Relaxed crystal structures

K2Cd3GeP4 (Cm), relaxed in r2SCAN:
{"group": "Cm", "cell": {"a": 17.58, "b": 4.257, "c": 7.395, "beta": 114.58}, "sites": [["K", "2a", 0, 0, 0], ["K", "2a", 0.4998, 0, 0.4901], ["Cd", "2a", 0.1758, 0, 0.5192], ["Cd", "2a", 0.3021, 0, 0.9772], ["Cd", "2a", 0.6727, 0, 0.9871], ["Ge", "2a", 0.8108, 0, 0.4558], ["P", "2a", 0.1284, 0, 0.7929], ["P", "2a", 0.3565, 0, 0.668], ["P", "2a", 0.6629, 0, 0.3216], ["P", "2a", 0.861, 0, 0.2042]]}

K2Cd3GeP4 (P-3m1), relaxed in r2SCAN:
{"group": "P-3m1", "cell": {"a": 8.462, "c": 8.049}, "sites": [["K", "1a", 0, 0, 0], ["K", "3e", 0.5, 0, 0], ["Cd", "6i", 0.1612, 0.8388, 0.6351], ["Ge", "2d", "2/3", "1/3", 0.6249], ["P", "2d", "2/3", "1/3", 0.3305], ["P", "6i", 0.1779, 0.8221, 0.2732]]}

K2Cd3SiP4 (P-3m1), relaxed in r2SCAN:
{"group": "P-3m1", "cell": {"a": 8.382, "c": 8.051}, "sites": [["K", "1a", 0, 0, 0], ["K", "3e", 0.5, 0, 0], ["Cd", "6i", 0.1603, 0.8397, 0.6348], ["Si", "2d", "2/3", "1/3", 0.6214], ["P", "2d", "2/3", "1/3", 0.3382], ["P", "6i", 0.1825, 0.8175, 0.2759]]}
